Relaxed structures from a DFT study of Mo(NH2)I adsorbed on Mo/N-terminated β-Mo2N(001)

They can include metastable forms and reference structures, such as a clean host or a free molecule. Learned potentials proposed many of the starting structures, and made any amorphous part.

A slab (H2IMo73N37), relaxed in rev-vdW-DF2 with the first 72 atoms held:
113
Lattice="12.0037 0 0 -3.0009 9.0027 0 0 0 25" pbc="T T F"
Mo 1.511 1.5 6
Mo 7.512 1.5 6
Mo -1.49 4.501 6
Mo 4.511 4.501 6
Mo 1.51 7.502 6
Mo 7.512 7.502 6
N 0.01 0 6.094
N 6.012 0 6.094
N 3.011 3.001 6.094
N 9.013 3.001 6.094
N 0.01 6.002 6.094
N 6.012 6.002 6.094
Mo 4.511 1.5 6.188
Mo 10.513 1.5 6.188
Mo 1.511 4.501 6.188
Mo 7.512 4.501 6.188
Mo -1.49 7.502 6.188
Mo 4.511 7.502 6.188
Mo 3.011 0 7.997
Mo 9.013 0 7.997
Mo 0.01 3.001 7.997
Mo 6.012 3.001 7.997
Mo 3.011 6.002 7.997
Mo 9.013 6.002 7.997
N 1.511 1.5 8.091
N 7.512 1.5 8.091
N -1.49 4.501 8.091
N 4.511 4.501 8.091
N 1.51 7.502 8.091
N 7.512 7.502 8.091
Mo 0.01 0 8.185
Mo 6.012 0 8.185
Mo 3.011 3.001 8.185
Mo 9.013 3.001 8.185
Mo 0.01 6.002 8.185
Mo 6.012 6.002 8.185
Mo 4.511 1.5 9.993
Mo 10.513 1.5 9.993
Mo 1.511 4.501 9.993
Mo 7.512 4.501 9.993
Mo -1.49 7.502 9.993
Mo 4.511 7.502 9.993
N 3.011 0 10.088
N 9.013 0 10.088
N 0.01 3.001 10.088
N 6.012 3.001 10.088
N 3.011 6.002 10.088
N 9.013 6.002 10.088
Mo 1.511 1.5 10.182
Mo 7.512 1.5 10.182
Mo -1.49 4.501 10.182
Mo 4.511 4.501 10.182
Mo 1.51 7.502 10.182
Mo 7.512 7.502 10.182
Mo 0.01 0 11.99
Mo 6.012 0 11.99
Mo 3.011 3.001 11.99
Mo 9.013 3.001 11.99
Mo 0.01 6.002 11.99
Mo 6.012 6.002 11.99
N 4.511 1.5 12.084
N 10.513 1.5 12.084
N 1.511 4.501 12.084
N 7.512 4.501 12.084
N -1.49 7.502 12.084
N 4.511 7.502 12.084
Mo 3.011 0 12.178
Mo 9.013 0 12.178
Mo 0.01 3.001 12.178
Mo 6.012 3.001 12.178
Mo 3.011 6.002 12.178
Mo 9.013 6.002 12.178
N 5.998 0.019 14.045
N 3.009 3.005 14.048
N 0.012 6.003 14.046
N -2.974 8.986 14.043
N 9.024 2.99 14.074
Mo -1.488 4.479 14.124
N 5.999 6.01 14.073
Mo 7.492 7.5 14.13
Mo 1.521 1.489 14.15
Mo 4.458 1.457 14.249
Mo 7.528 1.506 14.154
Mo 4.508 4.524 14.15
Mo 7.51 4.499 14.232
Mo -1.442 7.54 14.248
Mo 1.496 7.511 14.151
Mo 10.511 1.486 14.252
Mo 1.511 4.506 14.253
Mo 4.517 7.515 14.251
Mo 0.003 0.034 16.034
Mo 3.023 0.01 15.978
Mo 9.013 0.004 15.979
Mo 0.013 3.003 15.976
Mo 2.957 2.992 16.042
Mo 5.982 2.986 16.009
Mo 0.049 6.004 16.043
Mo 3.014 6.002 15.987
Mo 9.057 6.033 15.995
Mo 3.02 8.949 16.033
Mo 8.874 3.122 16.158
N -1.431 4.473 16.23
Mo 6.148 5.881 16.157
N 7.499 7.554 16.241
N 7.506 1.446 16.288
N 1.512 1.483 16.34
N 4.443 4.514 16.278
N 1.504 7.509 16.34
Mo 7.511 4.504 17.837
N 6.07 3.074 18.169
H 6.359 2.179 18.581
H 5.178 3.369 18.585
I 9.308 6.281 18.831

A slab (H2IMo73N37), relaxed in rev-vdW-DF2 with the first 72 atoms held:
113
Lattice="12.0037 0 0 -3.0009 9.0027 0 0 0 25" pbc="T T F"
Mo 1.511 1.5 6
Mo 7.512 1.5 6
Mo -1.49 4.501 6
Mo 4.511 4.501 6
Mo 1.51 7.502 6
Mo 7.512 7.502 6
N 0.01 0 6.094
N 6.012 0 6.094
N 3.011 3.001 6.094
N 9.013 3.001 6.094
N 0.01 6.002 6.094
N 6.012 6.002 6.094
Mo 4.511 1.5 6.188
Mo 10.513 1.5 6.188
Mo 1.511 4.501 6.188
Mo 7.512 4.501 6.188
Mo -1.49 7.502 6.188
Mo 4.511 7.502 6.188
Mo 3.011 0 7.997
Mo 9.013 0 7.997
Mo 0.01 3.001 7.997
Mo 6.012 3.001 7.997
Mo 3.011 6.002 7.997
Mo 9.013 6.002 7.997
N 1.511 1.5 8.091
N 7.512 1.5 8.091
N -1.49 4.501 8.091
N 4.511 4.501 8.091
N 1.51 7.502 8.091
N 7.512 7.502 8.091
Mo 0.01 0 8.185
Mo 6.012 0 8.185
Mo 3.011 3.001 8.185
Mo 9.013 3.001 8.185
Mo 0.01 6.002 8.185
Mo 6.012 6.002 8.185
Mo 4.511 1.5 9.993
Mo 10.513 1.5 9.993
Mo 1.511 4.501 9.993
Mo 7.512 4.501 9.993
Mo -1.49 7.502 9.993
Mo 4.511 7.502 9.993
N 3.011 0 10.088
N 9.013 0 10.088
N 0.01 3.001 10.088
N 6.012 3.001 10.088
N 3.011 6.002 10.088
N 9.013 6.002 10.088
Mo 1.511 1.5 10.182
Mo 7.512 1.5 10.182
Mo -1.49 4.501 10.182
Mo 4.511 4.501 10.182
Mo 1.51 7.502 10.182
Mo 7.512 7.502 10.182
Mo 0.01 0 11.99
Mo 6.012 0 11.99
Mo 3.011 3.001 11.99
Mo 9.013 3.001 11.99
Mo 0.01 6.002 11.99
Mo 6.012 6.002 11.99
N 4.511 1.5 12.084
N 10.513 1.5 12.084
N 1.511 4.501 12.084
N 7.512 4.501 12.084
N -1.49 7.502 12.084
N 4.511 7.502 12.084
Mo 3.011 0 12.178
Mo 9.013 0 12.178
Mo 0.01 3.001 12.178
Mo 6.012 3.001 12.178
Mo 3.011 6.002 12.178
Mo 9.013 6.002 12.178
N 9.014 3 14.025
N 6.011 6.015 14.037
Mo 7.484 7.528 14.037
N -2.973 8.991 14.045
N 5.999 0.017 14.066
N 3.016 3.006 14.069
Mo -1.467 4.46 14.067
N 0.009 5.999 14.054
Mo 1.535 1.476 14.166
Mo 7.518 1.544 14.184
Mo 4.543 4.509 14.167
Mo 7.472 4.452 14.236
Mo 1.494 7.511 14.174
Mo -1.415 7.564 14.23
Mo 4.484 1.482 14.261
Mo 10.501 1.473 14.255
Mo 1.501 4.492 14.267
Mo 4.508 7.534 14.251
Mo 0.032 0.041 16.041
Mo 0.022 2.991 15.963
Mo 2.99 6.001 15.974
Mo 0.002 8.988 15.996
Mo 6.014 8.975 15.977
Mo 2.978 2.999 16.062
Mo 8.944 2.989 16.128
Mo 6.099 3.098 16.07
Mo 5.972 5.933 16.093
Mo 0.047 6.022 16.055
N 7.526 7.545 16.138
Mo 3.005 8.99 16.055
N -1.424 4.471 16.192
N 7.491 1.448 16.338
N 4.44 4.479 16.301
Mo 8.897 5.88 16.277
N 1.533 1.488 16.363
N 1.513 7.518 16.367
Mo 7.784 4.838 17.959
N 9.017 3.182 18.274
H 9.962 3.37 18.631
H 8.62 2.39 18.791
I 5.864 6.623 18.852

A slab (H2IMo73N37), relaxed in rev-vdW-DF2 with the first 72 atoms held:
113
Lattice="12.0037 0 0 -3.0009 9.0027 0 0 0 25" pbc="T T F"
Mo 1.511 1.5 6
Mo 7.512 1.5 6
Mo -1.49 4.501 6
Mo 4.511 4.501 6
Mo 1.51 7.502 6
Mo 7.512 7.502 6
N 0.01 0 6.094
N 6.012 0 6.094
N 3.011 3.001 6.094
N 9.013 3.001 6.094
N 0.01 6.002 6.094
N 6.012 6.002 6.094
Mo 4.511 1.5 6.188
Mo 10.513 1.5 6.188
Mo 1.511 4.501 6.188
Mo 7.512 4.501 6.188
Mo -1.49 7.502 6.188
Mo 4.511 7.502 6.188
Mo 3.011 0 7.997
Mo 9.013 0 7.997
Mo 0.01 3.001 7.997
Mo 6.012 3.001 7.997
Mo 3.011 6.002 7.997
Mo 9.013 6.002 7.997
N 1.511 1.5 8.091
N 7.512 1.5 8.091
N -1.49 4.501 8.091
N 4.511 4.501 8.091
N 1.51 7.502 8.091
N 7.512 7.502 8.091
Mo 0.01 0 8.185
Mo 6.012 0 8.185
Mo 3.011 3.001 8.185
Mo 9.013 3.001 8.185
Mo 0.01 6.002 8.185
Mo 6.012 6.002 8.185
Mo 4.511 1.5 9.993
Mo 10.513 1.5 9.993
Mo 1.511 4.501 9.993
Mo 7.512 4.501 9.993
Mo -1.49 7.502 9.993
Mo 4.511 7.502 9.993
N 3.011 0 10.088
N 9.013 0 10.088
N 0.01 3.001 10.088
N 6.012 3.001 10.088
N 3.011 6.002 10.088
N 9.013 6.002 10.088
Mo 1.511 1.5 10.182
Mo 7.512 1.5 10.182
Mo -1.49 4.501 10.182
Mo 4.511 4.501 10.182
Mo 1.51 7.502 10.182
Mo 7.512 7.502 10.182
Mo 0.01 0 11.99
Mo 6.012 0 11.99
Mo 3.011 3.001 11.99
Mo 9.013 3.001 11.99
Mo 0.01 6.002 11.99
Mo 6.012 6.002 11.99
N 4.511 1.5 12.084
N 10.513 1.5 12.084
N 1.511 4.501 12.084
N 7.512 4.501 12.084
N -1.49 7.502 12.084
N 4.511 7.502 12.084
Mo 3.011 0 12.178
Mo 9.013 0 12.178
Mo 0.01 3.001 12.178
Mo 6.012 3.001 12.178
Mo 3.011 6.002 12.178
Mo 9.013 6.002 12.178
N 11.996 0.018 14.044
N 9.01 3 14.045
N 6.013 5.997 14.049
N 3.026 8.985 14.044
Mo 1.532 1.501 14.135
N 3.022 2.993 14.074
Mo -1.49 4.522 14.118
N -0.003 6.015 14.072
Mo 1.496 7.496 14.15
Mo 7.501 7.514 14.15
Mo 7.527 1.493 14.151
Mo 10.464 1.463 14.248
Mo 1.507 4.508 14.233
Mo 4.517 4.478 14.154
Mo 4.564 7.545 14.249
Mo 4.504 1.487 14.251
Mo 7.513 4.497 14.254
Mo -1.488 7.517 14.251
Mo 3.01 0 15.979
Mo 6.005 0.055 16.033
Mo -0.03 2.968 15.995
Mo 6.008 3.001 15.988
Mo 8.979 2.997 16.044
Mo 3.043 6.014 16.008
Mo 6.066 6.008 16.043
Mo 9.007 6 15.975
Mo -2.982 8.967 16.034
Mo 5.999 8.991 15.978
Mo 2.884 3.114 16.137
N 1.519 1.454 16.249
N 10.45 4.533 16.221
Mo 0.154 5.875 16.18
N 7.52 1.495 16.339
N 4.576 4.489 16.284
N 7.509 7.521 16.34
N 1.514 7.563 16.28
Mo 1.465 4.549 17.84
N 2.943 5.942 18.168
H 3.824 5.633 18.593
H 2.671 6.847 18.571
I -0.322 2.759 18.829

A slab (H2IMo73N37), relaxed in rev-vdW-DF2 with the first 72 atoms held:
113
Lattice="12.0037 0 0 -3.0009 9.0027 0 0 0 25" pbc="T T F"
Mo 1.511 1.5 6
Mo 7.512 1.5 6
Mo -1.49 4.501 6
Mo 4.511 4.501 6
Mo 1.51 7.502 6
Mo 7.512 7.502 6
N 0.01 0 6.094
N 6.012 0 6.094
N 3.011 3.001 6.094
N 9.013 3.001 6.094
N 0.01 6.002 6.094
N 6.012 6.002 6.094
Mo 4.511 1.5 6.188
Mo 10.513 1.5 6.188
Mo 1.511 4.501 6.188
Mo 7.512 4.501 6.188
Mo -1.49 7.502 6.188
Mo 4.511 7.502 6.188
Mo 3.011 0 7.997
Mo 9.013 0 7.997
Mo 0.01 3.001 7.997
Mo 6.012 3.001 7.997
Mo 3.011 6.002 7.997
Mo 9.013 6.002 7.997
N 1.511 1.5 8.091
N 7.512 1.5 8.091
N -1.49 4.501 8.091
N 4.511 4.501 8.091
N 1.51 7.502 8.091
N 7.512 7.502 8.091
Mo 0.01 0 8.185
Mo 6.012 0 8.185
Mo 3.011 3.001 8.185
Mo 9.013 3.001 8.185
Mo 0.01 6.002 8.185
Mo 6.012 6.002 8.185
Mo 4.511 1.5 9.993
Mo 10.513 1.5 9.993
Mo 1.511 4.501 9.993
Mo 7.512 4.501 9.993
Mo -1.49 7.502 9.993
Mo 4.511 7.502 9.993
N 3.011 0 10.088
N 9.013 0 10.088
N 0.01 3.001 10.088
N 6.012 3.001 10.088
N 3.011 6.002 10.088
N 9.013 6.002 10.088
Mo 1.511 1.5 10.182
Mo 7.512 1.5 10.182
Mo -1.49 4.501 10.182
Mo 4.511 4.501 10.182
Mo 1.51 7.502 10.182
Mo 7.512 7.502 10.182
Mo 0.01 0 11.99
Mo 6.012 0 11.99
Mo 3.011 3.001 11.99
Mo 9.013 3.001 11.99
Mo 0.01 6.002 11.99
Mo 6.012 6.002 11.99
N 4.511 1.5 12.084
N 10.513 1.5 12.084
N 1.511 4.501 12.084
N 7.512 4.501 12.084
N -1.49 7.502 12.084
N 4.511 7.502 12.084
Mo 3.011 0 12.178
Mo 9.013 0 12.178
Mo 0.01 3.001 12.178
Mo 6.012 3.001 12.178
Mo 3.011 6.002 12.178
Mo 9.013 6.002 12.178
N 3.012 2.996 14.05
N 0.024 5.984 14.043
N 5.995 6.02 14.044
N 3.008 9.001 14.045
Mo 7.513 1.521 14.117
N 9 3.013 14.07
Mo 4.499 4.513 14.15
Mo 10.498 4.494 14.149
Mo 7.535 7.502 14.136
N -2.979 8.995 14.074
Mo 1.517 1.476 14.154
Mo 10.509 1.507 14.233
Mo 1.563 4.544 14.249
Mo 1.525 7.494 14.152
Mo 4.462 7.464 14.248
Mo 4.511 1.496 14.254
Mo 7.514 4.516 14.252
Mo -1.497 7.488 14.252
Mo 3.006 -0.001 15.988
Mo 0.041 3.011 16.011
Mo 3.066 3.006 16.043
Mo 6.007 2.999 15.973
Mo 2.999 5.99 15.978
Mo 6.021 5.966 16.034
Mo 9.012 6.001 15.98
Mo 0.004 6.056 16.033
Mo 2.976 8.997 16.043
Mo 5.972 8.969 15.997
Mo 11.888 0.111 16.134
N 7.448 1.531 16.219
Mo 9.157 2.872 16.184
N 1.574 1.487 16.285
N 4.509 4.519 16.34
N -1.486 4.562 16.28
N 1.518 7.496 16.34
N 7.521 7.455 16.252
Mo 10.455 1.554 17.842
N -0.062 2.938 18.171
H 0.818 2.625 18.597
H -0.33 3.845 18.572
I 5.674 8.757 18.829
